Relaxed structures from a DFT study of these cases:
- tetrakis(dimethylamido)hafnium adsorbed on a full inhibitor layer of bis(dimethylamino)dimethylsilane (bound by SiMe2(NMe2)2 → SiC4H12N* + C2H6N*; 1.3 per nm²) on bare C54-TiSi2(001)
- the reaction Hf(NMe2)4 → C8H23HfN4* + H* (by C-H scission; Hf(NMe2)4 = tetrakis(dimethylamido)hafnium) at a full inhibitor layer of bis(dimethylamino)dimethylsilane (bound by SiMe2(NMe2)2 → SiC4H12N* + C2H6N*; 1.3 per nm²) on bare C54-TiSi2(001)
- the reaction Hf(NMe2)4 → Hf(NMe2)3* + NMe2* (Hf(NMe2)4 = tetrakis(dimethylamido)hafnium) at a full inhibitor layer of bis(dimethylamino)dimethylsilane (bound by SiMe2(NMe2)2 → SiC4H12N* + C2H6N*; 1.3 per nm²) on bare C54-TiSi2(001)
- the reaction [C4H12NSi]* + Hf(NMe2)4 → NMe2* + [C4H12NSi]Hf(NMe2)3* (Hf(NMe2)4 = tetrakis(dimethylamido)hafnium) at a full inhibitor layer of bis(dimethylamino)dimethylsilane (bound by SiMe2(NMe2)2 → SiC4H12N* + C2H6N*; 1.3 per nm²) on bare C54-TiSi2(001)
- tetrakis(dimethylamido)hafnium adsorbed on a full inhibitor layer of bis(dimethylamino)dimethylsilane (bound by SiMe2(NMe2)2 → SiC4H12N* + C2H6N*; 1.3 per nm²), less one molecule per cell, on bare C54-TiSi2(001)
- the reaction Hf(NMe2)4 → Hf(NMe2)3* + NMe2* (Hf(NMe2)4 = tetrakis(dimethylamido)hafnium) at a full inhibitor layer of bis(dimethylamino)dimethylsilane (bound by SiMe2(NMe2)2 → SiC4H12N* + C2H6N*; 1.3 per nm²), less one molecule per cell, on bare C54-TiSi2(001)

They can include metastable forms and reference structures, such as a clean host or a free molecule. Learned potentials proposed many of the starting structures, and made any amorphous part.

A slab (C14H42HfN6Si65Ti32), relaxed in r2SCAN+rVV10 with the first 48 atoms held:
160
Lattice="12.5473 0 0 -1.763 12.492 0 0 0 25" pbc="T T F"
Si 4.962 0.254 6
Ti 2.242 0.781 6
Si 12.07 1.307 6
Si 9.447 1.816 6
Ti 6.727 2.342 6
Si 4.008 2.869 6
Si 1.384 3.377 6
Ti 11.212 3.904 6
Si 8.493 4.43 6
Si 5.869 4.939 6
Ti 3.15 5.465 6
Si 0.43 5.992 6
Si 10.354 6.5 6
Ti 7.634 7.027 6
Si 4.915 7.553 6
Si 2.292 8.062 6
Ti -0.428 8.588 6
Si 9.4 9.115 6
Si 6.776 9.623 6
Ti 4.057 10.15 6
Si 1.338 10.676 6
Si -1.286 11.184 6
Ti 8.542 11.711 6
Si 5.822 12.238 6
Ti 0 0 8.127
Si 9.828 0.527 8.127
Si 7.204 1.035 8.127
Ti 4.485 1.562 8.127
Si 1.765 2.088 8.127
Si 11.689 2.596 8.127
Ti 8.97 3.123 8.127
Si 6.25 3.65 8.127
Si 3.627 4.158 8.127
Ti 0.907 4.684 8.127
Si 10.735 5.211 8.127
Si 8.112 5.719 8.127
Ti 5.392 6.246 8.127
Si 2.673 6.773 8.127
Si 0.049 7.281 8.127
Ti 9.877 7.808 8.127
Si 7.158 8.334 8.127
Si 4.534 8.842 8.127
Ti 1.815 9.369 8.127
Si -0.905 9.896 8.127
Si 9.019 10.404 8.127
Ti 6.299 10.931 8.127
Si 3.58 11.457 8.127
Si 0.956 11.965 8.127
Si 8.03 2.102 10.22
Si 9.892 4.149 10.223
Si 8.941 6.774 10.233
Si 10.81 8.848 10.225
Si 9.856 11.47 10.245
Si 7.19 11.979 10.23
Ti 6.28 0.011 10.29
Si 3.573 0.51 10.3
Si 0.945 1.027 10.332
Ti 10.753 1.548 10.33
Si 5.371 2.646 10.304
Ti 2.691 3.138 10.296
Si 0.011 3.614 10.293
Ti 7.178 4.693 10.263
Si 4.462 5.223 10.298
Si 1.82 5.749 10.288
Ti 11.648 6.251 10.289
Si 6.271 7.319 10.291
Ti 3.578 7.819 10.274
Ti 8.107 9.367 10.308
Si 5.388 9.844 10.258
Ti 0 10.945 10.294
Si 0.88 8.372 10.35
Si 2.748 10.386 10.373
Ti 8.402 0.781 12.322
Si 10.193 2.982 12.297
Si 7.655 3.267 12.29
Si -0.406 4.834 12.342
Ti 9.434 5.45 12.326
Si 6.741 6.099 12.324
Si 11.149 7.711 12.317
Si 8.619 7.888 12.348
Ti 10.217 10.132 12.313
Si 7.582 10.875 12.319
Si 5.023 11.023 12.294
Si 5.745 1.448 12.382
Si 3.159 1.7 12.374
Si 2.183 4.532 12.366
Si 4.127 6.506 12.359
Si -0.592 12.214 12.432
Si 11.117 0.178 12.538
Si 3.214 9.045 12.519
Si 0.327 9.778 12.54
Ti 0.419 2.367 12.576
Ti 4.971 3.982 12.639
Ti 1.349 7.043 12.567
Ti 5.924 8.593 12.648
Ti 2.378 11.725 12.6
N 5.282 3.953 14.58
N 6.263 8.593 14.598
N 1.317 7.214 14.707
Hf 1.632 9.406 14.744
N 2.693 11.349 14.718
Si 11.188 0.846 14.77
H 7.315 4.447 14.807
N -0.213 2.277 14.875
H 3.267 3.472 14.861
H 5.461 6.659 14.909
H 7.119 10.502 14.859
H 4.677 10.662 14.902
H 10.785 3.73 14.966
H -0.679 6.481 14.963
H 9.017 2.124 15.068
H 3.211 6.367 15.056
H -0.521 8.212 15.126
H 3.651 0.756 15.237
H 1.565 1.192 15.202
H 4.485 12.411 15.167
C -0.004 7.256 15.348
C 4.023 11.425 15.328
H 0.733 11.914 15.279
C 4.187 3.564 15.438
C 6.49 4 15.367
H -0.155 4.314 15.402
H 1.865 5.281 15.391
C 6.023 7.43 15.433
C 7 9.555 15.388
H -1.506 11.549 15.432
H 8.898 0.413 15.509
C 11.708 3.468 15.483
C 2.199 6.323 15.459
C 1.775 12.19 15.496
C 9.539 1.303 15.564
H 8.007 9.176 15.636
C 0.999 1.994 15.665
H 1.621 2.888 15.696
H 6.798 2.987 15.677
H 6.977 6.984 15.76
H 9.37 11.123 15.797
C 10.1 11.938 15.826
H 4.384 2.596 15.928
H 4.019 4.304 16.237
H 6.344 4.591 16.285
H 5.472 7.707 16.348
H 6.49 9.758 16.345
H 0.081 7.172 16.436
H 3.955 11.257 16.411
H 11.487 3.296 16.544
H 2.225 6.606 16.52
H 9.638 1.556 16.625
H 1.939 12.062 16.573
H 0.758 1.716 16.699
N 1.468 9.45 16.812
H 10.242 12.217 16.874
H 3.48 8.877 17.009
H -0.555 9.98 16.969
C 2.616 9.147 17.631
C 0.316 9.793 17.605
H 0.479 10.702 18.209
H 2.431 8.3 18.313
H 0.043 8.988 18.309
H 2.922 10.001 18.259
